Relaxed structures from a DFT study of a free-standing 0.71 nm thick (0001) film of WC (P-6m2); 5 atomic layers, both faces W-terminated

They can include metastable forms, forms that only their symmetry keeps from distorting, and reference structures, such as a clean host or a free molecule. Many lattices were held, and may come from another functional.

A film (2 C and 3 W atoms), relaxed in PBEsol:
5
Lattice="2.9164 0 0 1.4582 2.5256 0 0 0 20.7" pbc="T T F"
W 0 0 7.574
C 1.458 0.842 8.919
W 0 0 10.35
C 1.458 0.842 11.781
W 0 0 13.126

A film (2 C and 3 W atoms), relaxed in r2SCAN:
5
Lattice="2.9164 0 0 1.4582 2.5257 0 0 0 20.7" pbc="T T F"
W 0 0 7.555
C 1.458 0.842 8.91
W 0 0 10.35
C 1.458 0.842 11.79
W 0 0 13.145
